Relaxed structures: amorphous SiO2/HfO2 with an oxide layer of 50% Ta and 50% Tm

Each slab has the added oxide between SiO2 below and HfO2 above. Learned potentials melted, quenched and relaxed it. DFT then relaxed only its middle, for up to 12 steps.

A slab (Hf24O112Si24Ta4Tm4), relaxed in r2SCAN:
168
Lattice="10.5 0 0 0 10.5 0 0 0 30" pbc="T T F"
O 3.78 10.468 5.444
O 1.109 0.936 5.523
O 9.047 0.356 5.733
O 6.567 9.819 5.703
O 8.426 7.992 5.861
Si 2.573 0.771 6.204
Si 8.095 9.594 6.235
Si 10.237 1.318 6.358
O 10.096 2.97 6.368
O 6.473 6.124 6.36
Si 5.128 10.182 6.368
O 3.135 2.263 6.542
O 8.878 5.301 6.607
Si 7.968 6.648 6.717
O 5.051 3.951 6.887
O 5.435 1.147 7.05
Si 4.541 2.48 7.338
Si 9.962 4.317 7.33
O 4.681 8.892 7.253
Si 5.628 5.337 7.51
O 0.673 5.413 7.609
O 2.347 10.496 7.639
O 8.275 9.634 7.848
O 10.433 0.871 7.912
O 2.32 7.533 8.028
O 4.578 6.407 8.118
O 7.896 7.128 8.286
Si 3.906 7.888 8.267
Si 0.96 6.769 8.503
O 10.276 7.886 8.491
Si 1.273 0.52 8.743
O 6.603 4.826 8.709
O 9.624 3.639 8.777
Si 8.754 8.41 8.8
O 4.354 2.448 8.945
O 1.808 1.905 9.401
O 7.856 1.59 9.643
O 3.824 8.49 9.796
Si 8.754 2.865 9.898
O 1.377 9.865 9.869
Si 3.305 1.979 10.045
O 1.099 6.259 10.056
O 8.618 8.842 10.301
Si 6.729 4.97 10.354
O 3.73 0.481 10.451
Si 2.896 9.606 10.522
O 7.99 4.031 10.752
O 9.879 2.107 10.907
O 5.352 4.489 11.041
Tm 8.59 0.225 11.118
O 7.013 6.39 11.124
O 3.256 3.018 11.247
Si 1.366 5.678 11.526
O 0.678 4.172 11.742
O 2.973 5.555 11.735
Si 3.999 4.297 11.867
O 2.492 9.385 12.065
Si 0.262 2.621 12.188
O 1.361 1.429 12.387
Si 7.106 6.962 12.639
O 7.106 8.592 12.629
O 0.629 6.508 12.719
O 10.456 9.714 12.794
Si 1.429 10.367 12.849
O 7.654 0.564 12.931
O 4.424 1.198 13.275
O 9.817 2.851 13.447
O 4.238 4.036 13.45
O 8.448 6.475 13.438
O 5.73 6.622 13.481
Si 7.312 9.767 13.741
Tm 10.053 4.877 13.815
Tm 10.061 7.999 14.034
O 1.598 4.186 14.258
O 2.056 10.321 14.36
O 3.851 8.251 14.604
Si 4.925 7.05 14.812
O 8.379 9.177 14.848
O 6.029 9.978 14.79
Ta 4.892 1.145 14.92
Ta 3.202 4.13 15.044
O 6.482 2.2 15.058
Si 2.71 9.173 15.293
O 4.131 5.79 15.421
O 10.385 6.23 15.581
O 1.406 8.221 15.61
O 3.704 2.458 15.816
O 6.027 7.455 15.979
O 7.072 4.415 16.203
O 3.525 10.161 16.37
Tm 7.073 9.472 16.649
O 2.104 4.849 16.69
Ta 7.213 2.546 16.786
Ta 1.359 6.489 16.786
O 8.408 0.765 16.962
Hf 7.067 6.118 17.098
O 5.843 0.888 17.186
O 8.964 3.197 17.347
O 8.308 7.76 17.311
O 2.93 7.425 17.482
Hf 4.195 0.28 18.177
O 6.395 3.044 18.439
Hf 9.553 0.629 18.53
O 0.44 6.38 18.518
O 5.768 6.179 18.614
O 5.525 9.091 18.557
O 0.412 2.228 18.728
O 0.185 9.341 18.69
O 8.38 5.633 18.774
Hf 9.276 7.741 19.047
Hf 4.024 7.338 19.103
Hf 9.352 3.745 19.17
O 8.236 9.684 19.239
O 3.251 1.692 19.307
O 3.122 9.467 19.252
O 3.139 5.46 19.465
O 8.529 1.862 19.745
Hf 1.654 2.258 20.231
Hf 6.625 2.507 20.332
Hf 6.829 5.731 20.335
Hf 1.525 5.946 20.31
Hf 1.477 9.213 20.294
Hf 6.591 9.206 20.296
O 7.883 7.525 20.471
O 0.511 4.085 20.6
O 5.784 0.604 20.672
O 8.031 4.08 20.68
O 2.652 7.576 20.658
O 0.661 0.583 20.764
O 0.136 7.627 20.773
O 5.405 7.557 20.821
O 5.507 4.133 20.859
O 1.463 2.345 22.449
O 1.467 5.841 22.447
O 1.466 9.342 22.449
O 6.716 2.345 22.455
O 6.716 5.847 22.455
O 6.719 9.342 22.453
O 9.437 2.346 22.643
O 4.189 5.849 22.649
O 9.439 5.849 22.642
O 9.441 9.346 22.643
O 4.191 2.348 22.651
O 4.188 9.35 22.651
Hf 0.054 0.598 22.931
Hf 5.305 0.598 22.942
Hf 0.053 4.097 22.929
Hf 5.305 4.099 22.94
Hf 0.055 7.597 22.93
Hf 5.303 7.6 22.941
Hf 2.717 2.347 24.035
Hf 7.97 2.345 24.037
Hf 2.717 5.845 24.035
Hf 7.972 5.847 24.036
Hf 2.715 9.346 24.037
Hf 7.973 9.344 24.037
O 1.424 0.597 24.404
O 6.678 0.596 24.412
O 1.424 4.097 24.403
O 6.677 4.099 24.412
O 1.423 7.597 24.404
O 6.677 7.602 24.411
O 3.864 0.598 24.466
O 9.12 0.596 24.458
O 3.865 4.097 24.463
O 9.118 4.097 24.455
O 3.863 7.597 24.464
O 9.12 7.595 24.46

A slab (Hf24O112Si24Ta4Tm4), relaxed in r2SCAN:
168
Lattice="10.5 0 0 0 10.5 0 0 0 29" pbc="T T F"
O 0.8 4.905 5.038
O 2.121 7.28 5.022
O 3.674 9.359 5.327
O 4.831 1.484 5.431
O 0.813 2.128 5.383
O 10.127 7.461 5.393
O 3.021 3.514 5.498
Si 0.868 6.426 5.605
O 6.137 9.443 5.662
Si 1.425 3.586 5.786
O 0.05 10.174 5.796
Si 4.831 10.38 5.905
Si 3.241 7.932 5.993
Si 4.372 2.923 6.187
O 5.405 4.219 6.171
O 4.287 6.705 6.178
Si 9.913 8.779 6.346
O 6.742 6.724 6.414
Si 0.687 0.964 6.533
O 8.355 8.876 6.576
Si 6.857 8.357 6.658
Si 5.452 5.758 6.785
O 1.055 6.288 7.224
O 2.126 0.716 7.276
O 1.073 3.748 7.361
O 2.691 8.242 7.511
O 4.603 10.493 7.498
O 4.023 2.496 7.73
O 10.264 1.556 7.757
O 0.096 8.623 7.808
Si 3.498 0.993 8.128
Si 1.317 7.613 8.114
O 6.269 8.581 8.144
O 5.309 5.519 8.391
Si 0.381 2.865 8.516
O 9.65 3.718 9.118
O 1.252 7.013 9.621
O 6.661 0.294 9.683
O 3.498 0.813 9.707
O 1.405 2.606 9.746
Si 6.365 9.152 9.657
Si 4.939 5.509 9.951
O 3.575 6.29 10.288
O 4.823 9.059 10.291
O 4.824 3.956 10.439
O 8.002 2.361 10.592
Si 9.01 3.619 10.593
O 7.403 8.484 10.621
Si 3.603 10.009 10.633
O 2.122 9.403 10.682
Si 2.07 6.311 10.845
O 8.354 5.019 10.934
O 6.057 6.204 10.861
Si 7.046 1.164 10.969
Si 1.236 3.213 11.252
O 1.733 4.764 11.287
O 10.118 8.838 11.628
O 5.708 1.848 11.692
O 10.176 3.243 11.653
Si 5.215 3.428 11.918
Si 7.164 5.596 11.887
Si 1.152 8.821 11.889
O 1.796 7.314 12.119
O 3.809 0.121 12.192
O 1.867 2.076 12.244
O 7.374 0.25 12.299
O 6.457 4.259 12.536
Tm 8.259 8.578 12.53
Si 2.442 0.765 12.938
O 4.017 3.337 12.925
O 7.696 6.616 12.96
O 1.42 10.01 13.085
Hf 5.677 0.468 13.466
O 6.373 9.223 14.185
O 3.187 1.086 14.373
O 9.657 8.363 14.517
O 6.049 1.883 14.638
O 3.384 5.942 14.585
O 10.265 1.761 14.657
Tm 3.361 3.838 14.82
O 3.355 8.97 14.772
O 9.983 5.157 15.231
Tm 10.183 10.304 15.421
Si 3.212 10.379 15.562
Ta 3.208 7.299 15.736
O 1.301 7.402 15.736
O 1.536 3.634 15.815
Ta 9.912 6.882 15.771
Ta 10.24 3.074 15.977
O 8.319 3.319 15.994
Ta 6.729 8.643 16.012
O 8.071 10.109 16.058
O 4.897 4.168 16.217
O 7.941 7.285 16.203
O 1.742 10.476 16.215
O 4.642 0.101 16.271
Hf 6.497 2.915 16.315
O 5.139 7.547 16.267
O 10.2 1.405 17.282
O 3.034 6.514 17.594
O 10.279 6.69 17.684
O 6.465 1.515 17.797
O 10.383 3.969 17.889
O 10.194 9.39 17.948
O 6.504 9.242 17.953
Tm 8.359 0.165 18.137
O 3.111 1.318 18.137
O 6.536 4.173 18.067
Hf 4.764 5.164 18.143
O 3.121 9.278 18.062
O 3.026 4.103 18.17
Hf 1.374 0.163 18.315
Hf 1.331 5.348 18.304
Hf 4.805 0.21 18.382
O 5.006 6.897 19.274
Hf 10.047 7.983 19.448
O 8.312 6.967 19.473
Hf 3.15 8.001 19.54
O 8.401 1.722 19.551
Hf 3.065 2.716 19.617
Hf 6.703 2.894 19.602
Hf 9.987 2.956 19.589
O 1.17 1.69 19.659
O 1.388 6.889 19.652
Hf 6.723 8.027 19.654
O 4.919 1.687 19.81
O 1.295 4.243 20.041
O 4.809 4.222 19.988
O 1.399 9.426 19.995
O 4.834 9.407 20.033
O 8.339 9.439 19.995
O 8.362 4.139 20.113
O 3.099 3.037 21.673
O 6.596 3.039 21.675
O 10.098 3.034 21.677
O 3.098 8.285 21.689
O 6.597 8.287 21.689
O 10.097 8.283 21.687
O 3.099 0.311 21.876
O 6.601 0.312 21.878
O 10.099 0.306 21.881
O 3.098 5.564 21.874
O 6.604 5.563 21.878
O 10.101 5.561 21.874
Hf 1.349 4.449 22.159
Hf 8.351 4.449 22.162
Hf 4.849 4.452 22.159
Hf 1.35 9.697 22.172
Hf 4.849 9.699 22.172
Hf 8.348 9.697 22.174
Hf 3.1 1.788 23.258
Hf 6.6 1.787 23.259
Hf 10.1 1.783 23.261
Hf 3.1 7.03 23.268
Hf 6.601 7.032 23.27
Hf 10.101 7.03 23.268
O 1.352 3.078 23.63
O 4.846 3.079 23.63
O 8.345 3.076 23.631
O 1.35 8.325 23.644
O 4.848 8.325 23.644
O 8.345 8.323 23.645
O 1.35 0.639 23.691
O 4.85 0.64 23.689
O 8.35 0.638 23.694
O 1.349 5.883 23.69
O 4.849 5.884 23.688
O 8.355 5.883 23.692

A slab (Hf24O112Si24Ta4Tm4), relaxed in r2SCAN:
168
Lattice="10.5 0 0 0 10.5 0 0 0 29" pbc="T T F"
O 8.537 1.519 5.077
O 7.627 9.33 5.113
O 7.318 6.586 5.179
O 9.685 7.836 5.309
O 0.241 3.421 5.419
O 8.149 4.062 5.352
O 1.026 5.926 5.583
Si 9.214 2.897 5.736
O 5.529 4.662 5.724
Si 8.112 7.9 5.743
Si 7.677 0.293 5.807
Si 7.079 5.138 5.913
O 2.837 4.144 5.971
O 6.146 0.677 6.241
Si 1.261 4.443 6.221
Si 0.442 7.311 6.161
O 1.574 8.473 6.427
Si 4.309 4.074 6.649
O 4.557 2.524 6.962
O 8.451 0.153 7.225
O 9.367 2.627 7.334
O 7.882 7.853 7.364
O 7.405 5.312 7.505
Si 5.653 1.527 7.56
O 10.353 6.924 7.612
O 3.285 7.091 7.725
O 0.984 4.418 7.84
Si 2.449 8.462 7.811
Si 8.473 1.536 8.094
O 4.376 4.827 8.084
O 7.002 2.208 8.163
O 3.362 9.729 8.159
Si 7.291 6.694 8.353
O 5.745 7.101 8.501
Si 4.351 6.326 8.66
O 5.322 0.584 8.809
Si 0.077 7.598 9.097
O 1.509 8.346 9.106
Si 0.392 4.686 9.372
Si 4.149 10.248 9.467
O 8.8 0.962 9.581
O 9.605 8.814 9.566
O 8.102 6.511 9.712
O 9.348 4.215 9.806
O 0.72 0.495 9.959
O 0.361 6.244 9.961
O 6.568 4.443 10.195
Si 9.76 10.323 10.209
O 3.252 0.742 10.319
O 1.524 4.003 10.262
O 4.274 5.98 10.267
Si 8.078 5.043 10.464
O 4.611 9.09 10.489
O 4.093 3.399 10.75
Si 5.096 4.672 10.914
Si 1.858 0.712 11.088
Si 2.573 3.473 11.376
O 9.594 10.121 11.821
O 1.875 2.106 11.881
O 8.134 5.414 12.038
Si 4.695 8.767 12.082
O 6.042 7.811 12.209
O 1.686 10.031 12.161
O 5.431 4.966 12.48
O 2.691 4.473 12.606
O 3.481 7.908 12.708
Si 0.274 9.519 12.805
Tm 1.664 6.349 12.915
O 0.312 7.97 13.023
O 4.893 10.102 13.033
Ta 6.849 6.399 13.163
O 0.033 5.062 13.528
O 4.324 2.221 13.997
O 9.419 2.286 14.232
Si 4.454 0.663 14.264
Tm 4.162 4.41 14.321
O 7.78 7.467 14.319
O 0.152 10.297 14.261
Ta 9.444 4.175 14.642
O 2.78 6.112 14.646
O 5.538 6.256 14.64
O 7.738 4.997 14.845
O 3.073 10.461 14.84
Tm 3.896 7.818 14.863
Si 9.603 0.855 14.963
O 8.168 0.134 15.117
O 5.549 0.391 15.48
Hf 7.122 6.639 16.157
O 5.643 8.277 16.238
O 10.12 4.433 16.284
Hf 1.787 10.106 16.305
O 10.412 1.03 16.354
Ta 6.934 9.878 16.366
O 4.579 4.505 16.478
O 2.763 8.428 16.607
O 8.121 8.341 16.665
O 7.998 0.082 17.809
O 2.818 0.263 17.791
O 8.403 6.088 17.785
O 5.913 6.405 17.951
O 8.54 2.896 18.091
O 0.424 9.797 18.051
O 5.591 9.996 18.103
O 3.288 2.93 18.152
O 0.556 6.3 18.192
O 3.451 6.286 18.209
Hf 4.523 8.011 18.187
Tm 9.735 7.977 18.214
O 0.546 2.878 18.263
O 5.756 2.861 18.275
Ta 4.435 4.532 18.298
Hf 9.742 1.276 18.379
Hf 9.818 4.582 18.366
Hf 4.428 1.278 18.583
O 3.017 8.373 19.506
Hf 1.909 6.434 19.64
Hf 7.144 6.366 19.611
O 8.175 8.209 19.621
Hf 1.9 2.932 19.719
Hf 7.222 2.914 19.658
Hf 1.765 9.945 19.667
Hf 7.081 9.971 19.671
O 3.026 4.637 19.869
O 8.31 4.686 19.893
O 8.316 1.13 19.971
O 5.726 4.742 19.977
O 5.666 8.11 19.982
O 0.474 1.101 20.073
O 5.76 1.113 20.135
O 3.072 1.157 20.069
O 0.518 4.648 20.13
O 0.543 8.167 20.125
O 1.624 2.901 21.773
O 6.871 2.905 21.752
O 1.622 6.405 21.776
O 6.87 6.41 21.755
O 1.624 9.908 21.774
O 6.869 9.916 21.751
O 4.342 2.908 21.956
O 9.597 2.902 21.96
O 4.34 6.409 21.952
O 9.597 6.406 21.963
O 4.34 9.909 21.954
O 9.596 9.905 21.958
Hf 5.459 1.159 22.235
Hf 5.458 4.659 22.236
Hf 5.457 8.16 22.233
Hf 0.214 1.154 22.255
Hf 0.211 4.654 22.258
Hf 0.213 8.157 22.257
Hf 8.12 2.904 23.341
Hf 8.12 6.407 23.342
Hf 8.12 9.908 23.339
Hf 2.879 2.905 23.355
Hf 2.879 6.406 23.355
Hf 2.879 9.907 23.356
O 1.583 1.158 23.732
O 6.827 1.163 23.712
O 1.582 4.656 23.732
O 6.826 4.661 23.709
O 1.583 8.158 23.732
O 6.827 8.166 23.705
O 4.028 1.155 23.772
O 9.269 1.153 23.774
O 4.026 4.658 23.77
O 9.266 4.654 23.773
O 4.027 8.156 23.771
O 9.267 8.157 23.775

A slab (Hf24O112Si24Ta4Tm4), relaxed in r2SCAN:
168
Lattice="10.5 0 0 0 10.5 0 0 0 29" pbc="T T F"
O 0.289 7.352 5.21
O 8.168 8.371 5.209
O 5.524 9.154 5.34
O 7.539 0.433 5.369
O 8.546 5.795 5.418
O 2.95 8.216 5.415
O 7.878 3.098 5.745
Si 9.219 7.242 5.743
Si 7.068 9.426 5.811
O 3.415 0.221 6.071
O 9.895 1.526 6.138
O 10.325 4.081 6.116
Si 1.636 7.568 6.137
Si 4.06 9.236 6.07
Si 8.265 1.59 6.246
Si 8.732 4.411 6.237
O 1.94 2.366 6.264
Si 0.412 2.685 6.68
O 2.099 6.208 6.91
Si 2.875 1.327 7.115
O 1.203 8.597 7.327
O 9.375 7.399 7.361
O 7.112 9.356 7.443
O 4.313 8.902 7.621
O 7.849 1.303 7.825
O 4.19 2.051 7.761
O 8.316 4.594 7.781
Si 10.303 8.498 8.124
O 9.588 9.929 8.074
O 1.874 0.763 8.305
O 0.317 2.795 8.309
O 5.764 4.244 8.31
O 3.12 4.274 8.335
Si 2.657 5.803 8.384
Si 8.041 10.284 8.41
Si 4.426 3.384 8.663
O 3.954 6.67 8.84
Si 7.214 4.563 9.037
Si 4.155 8.254 9.059
Si 0.972 1.699 9.295
O 1.388 5.896 9.337
O 10.445 8.055 9.678
O 2.843 8.86 9.822
O 7.028 5.936 9.936
O 7.768 10.032 9.966
O 5.392 8.585 10.056
O 10.451 0.79 10.167
O 4.494 3.068 10.222
O 7.593 3.415 10.174
O 1.857 2.47 10.397
Si 0.59 6.771 10.395
O 4.925 0.535 10.844
Si 4.709 2.033 11.411
O 10.335 5.84 11.419
O 8.228 7.732 11.37
Si 2.499 8.767 11.405
Si 8.025 9.325 11.411
Si 5.209 9.529 11.37
Si 7.16 6.432 11.543
O 1.763 7.286 11.51
Si 0.13 0.31 11.713
Si 7.465 3.416 11.825
O 1.341 9.75 11.837
Si 1.921 2.48 12.023
O 6.043 2.551 12.172
O 3.892 9.017 12.198
O 6.61 9.7 12.232
O 9.237 10.11 12.155
O 7.56 4.988 12.254
O 3.421 1.97 12.383
O 1.729 3.97 12.535
O 0.701 1.556 12.566
O 6.106 7.067 12.562
O 8.401 2.621 12.851
Ta 1.23 5.724 12.932
O 2.739 6.391 13.686
Tm 6.943 1.175 14.132
O 10.442 5.864 14.179
Tm 6.606 7.986 14.61
O 0.307 3.115 14.931
O 6.475 3.185 14.948
Tm 8.729 3.54 14.937
O 7.548 9.81 14.909
O 3.183 3.091 15.023
O 8.497 7.233 15.018
O 5.178 0.811 15.438
O 1.533 0.604 15.531
O 4.665 8.543 15.515
O 1.18 8.116 15.613
O 8.402 1.55 15.654
Tm 3.071 6.945 15.699
Ta 1.678 2.424 15.876
Ta 10.084 6.917 15.911
Hf 4.899 2.967 16.078
O 4.454 5.149 16.235
O 1.303 5.646 16.35
O 9.017 5.124 16.351
O 9.663 8.833 16.773
Ta 4.885 9.97 16.85
Hf 8.224 10.367 16.81
Hf 1.012 9.774 16.893
O 6.572 8.835 17.071
O 3.627 1.619 17.312
O 3.051 9.415 17.305
O 10.08 0.751 17.63
O 6.491 0.748 17.694
O 1.358 3.042 17.674
O 10.092 6.679 17.908
O 3.144 6.753 17.874
O 5.496 3.49 18.048
O 6.669 6.214 17.985
Hf 4.779 5.393 18.167
O 8.11 3.288 18.335
Hf 8.515 5.218 18.253
Hf 1.392 5.272 18.28
O 1.165 9.127 18.903
O 4.89 9.211 18.9
O 3.132 4.362 18.975
O 8.275 9.179 19.04
Hf 6.629 2.091 19.147
Hf 10.05 2.283 19.069
Hf 3.07 2.367 19.124
O 10.259 4.347 19.067
Hf 6.597 8.016 19.082
Hf 3.071 8.212 19.223
Hf 9.935 8.145 19.334
O 8.406 1.333 19.808
O 1.353 1.515 19.754
O 4.778 1.515 19.8
O 1.389 6.721 19.773
O 8.38 6.684 19.783
O 4.834 6.792 19.754
O 3.092 2.681 21.392
O 6.588 2.678 21.39
O 10.091 2.676 21.39
O 3.084 7.929 21.386
O 6.591 7.927 21.388
O 10.093 7.926 21.388
O 3.091 0.155 21.582
O 6.59 0.151 21.58
O 10.091 0.151 21.579
O 3.09 5.403 21.581
O 6.591 5.401 21.582
O 10.091 5.398 21.577
Hf 1.342 1.271 21.873
Hf 4.841 1.272 21.874
Hf 8.341 1.269 21.872
Hf 1.34 6.521 21.87
Hf 4.84 6.519 21.869
Hf 8.342 6.518 21.87
Hf 3.09 3.936 22.974
Hf 6.59 3.933 22.973
Hf 10.091 3.934 22.972
Hf 3.089 9.183 22.97
Hf 6.59 9.184 22.97
Hf 10.091 9.183 22.971
O 1.341 2.643 23.345
O 4.841 2.644 23.347
O 8.34 2.642 23.342
O 1.34 7.892 23.344
O 4.837 7.894 23.337
O 8.342 7.892 23.34
O 1.338 5.085 23.399
O 4.84 5.085 23.399
O 8.342 5.084 23.4
O 1.339 10.334 23.4
O 4.841 10.334 23.399
O 8.34 10.333 23.399

A slab (Hf24O112Si24Ta4Tm4), relaxed in r2SCAN:
168
Lattice="10.5 0 0 0 10.5 0 0 0 30" pbc="T T F"
O 8.62 4.161 5.436
O 5.714 4.137 5.628
O 0.747 5.16 5.594
O 2.702 7.331 5.721
O 5.277 7.773 5.907
O 7.341 6.293 6.045
O 3.892 2.138 6.056
Si 7.195 4.681 6.106
O 3.81 9.864 6.233
Si 10.064 4.243 6.255
O 3.202 4.806 6.344
Si 2.022 5.938 6.31
Si 4.367 3.67 6.478
Si 3.845 8.242 6.475
O 0.061 2.708 6.604
O 7.486 8.92 6.693
Si 6.628 7.547 6.761
O 9.301 0.423 6.874
Si 3.911 0.792 7.014
Si 8.727 9.537 7.525
O 7.202 4.192 7.644
O 9.757 8.275 7.607
Si 9.943 1.676 7.729
O 9.688 4.899 7.707
O 1.394 6.51 7.693
O 2.667 0.768 8.024
O 5.21 1.019 8.009
O 4.679 3.568 8.068
O 3.847 7.892 8.079
O 6.277 7.185 8.328
Si 0.535 7.675 8.414
Si 8.517 4.153 8.564
O 8.979 2.593 8.68
O 1.433 8.998 8.657
O 0.371 0.977 8.86
Si 5.148 2.332 8.996
O 8.257 10.079 8.975
Si 1.675 0.043 9.061
Si 4.896 7.31 9.186
O 10.431 7.014 9.764
O 5.579 8.672 9.949
O 8.503 4.985 9.992
O 4.51 6.025 10.007
Si 7.194 9.111 10.012
O 3.91 2.504 10.06
O 6.344 2.058 10.183
O 8.004 7.74 10.295
Si 9.088 6.572 10.591
O 2.135 10.459 10.584
O 2.7 4.591 11.227
O 2.589 7.31 11.165
O 7.127 10.216 11.175
Si 3.485 6.03 11.337
Si 6.076 0.888 11.461
Si 3.421 3.168 11.483
O 4.565 0.442 11.623
Tm 7.92 3.336 11.654
Si 2.951 0.467 11.95
O 2.496 2.017 12.139
O 9.471 6.484 12.1
Tm 1.198 8.503 12.204
O 4.676 3.412 12.476
O 6.856 4.802 12.486
O 4.493 5.996 12.615
O 6.736 1.606 12.777
O 9.387 2.807 12.874
O 2.487 9.911 13.008
Si 5.395 4.737 13.153
O 9.821 9.253 13.293
O 1.209 7.189 13.762
O 6.35 9.701 13.882
Tm 9.46 7.082 14.208
Si 6.779 0.711 14.266
O 8.406 0.743 14.637
O 8.982 5.031 14.588
Si 9.655 10.13 14.635
Hf 9.479 3.123 14.769
O 5.603 4.638 14.76
O 2.842 5.028 14.813
O 0.408 0.545 15.029
O 7.274 6.987 14.959
O 3.885 7.603 14.96
Hf 5.703 8.298 15.151
O 5.841 1.382 15.338
Ta 2.265 6.671 15.306
O 3.011 1.191 15.356
O 0.838 2.988 15.414
Si 1.492 1.542 15.774
O 9.432 8.985 15.804
Ta 7.374 5.173 15.872
O 7.873 3.35 15.995
O 0.254 6.663 15.975
Tm 4.097 4.373 16.534
O 5.475 9.476 16.592
Hf 4.422 0.782 16.725
O 1.857 8.531 16.679
O 5.819 5.641 17.087
O 2.61 5.93 17.155
O 8.498 5.919 17.189
Ta 0.187 8.171 17.161
O 1.488 1.389 17.367
O 4.426 2.535 17.543
O 0.094 9.832 18.367
O 3.624 10.275 18.581
O 0.175 6.99 18.72
O 7.822 9.393 18.653
O 0.435 4.431 18.861
O 7.373 4.351 18.902
O 4.017 4.857 18.961
Hf 9.148 5.497 19.019
Hf 1.788 0.511 19.125
Hf 5.897 5.796 19.137
Hf 2.072 5.876 19.073
O 8.035 1.718 19.235
Ta 9.056 0.176 19.268
O 5.479 7.672 19.616
O 0.025 1.404 19.946
O 7.834 6.714 19.93
O 2.793 7.438 19.862
O 2.389 2.256 19.976
Hf 3.915 9.02 20.237
O 5.514 2.151 20.391
Hf 7.23 3.087 20.438
Hf 4.007 3.346 20.385
Hf 7.194 8.577 20.389
Hf 0.579 3.256 20.468
O 9.196 4.239 20.799
O 2.145 4.648 20.861
O 5.717 4.69 20.887
O 5.691 9.819 20.934
O 8.89 9.867 20.913
O 2.267 10.031 20.854
O 0.408 3.389 22.536
O 3.906 3.394 22.534
O 7.415 3.389 22.536
O 0.411 8.638 22.544
O 3.91 8.643 22.541
O 7.419 8.638 22.545
O 0.407 0.666 22.739
O 3.908 0.668 22.733
O 7.411 0.665 22.738
O 0.409 5.917 22.737
O 3.911 5.921 22.729
O 7.412 5.918 22.733
Hf 2.16 4.806 23.017
Hf 5.66 4.807 23.017
Hf 9.161 4.804 23.022
Hf 2.157 10.055 23.026
Hf 5.659 10.056 23.026
Hf 9.161 10.053 23.03
Hf 0.408 2.144 24.124
Hf 3.908 2.144 24.118
Hf 7.409 2.141 24.122
Hf 0.411 7.389 24.128
Hf 3.912 7.391 24.124
Hf 7.413 7.388 24.127
O 2.159 0.998 24.548
O 5.657 0.998 24.546
O 2.157 3.439 24.492
O 5.657 3.438 24.488
O 9.158 3.437 24.497
O 2.164 6.244 24.546
O 5.661 6.244 24.545
O 9.16 6.242 24.55
O 2.159 8.687 24.5
O 5.662 8.686 24.497
O 9.164 8.685 24.507
O 9.157 0.996 24.552
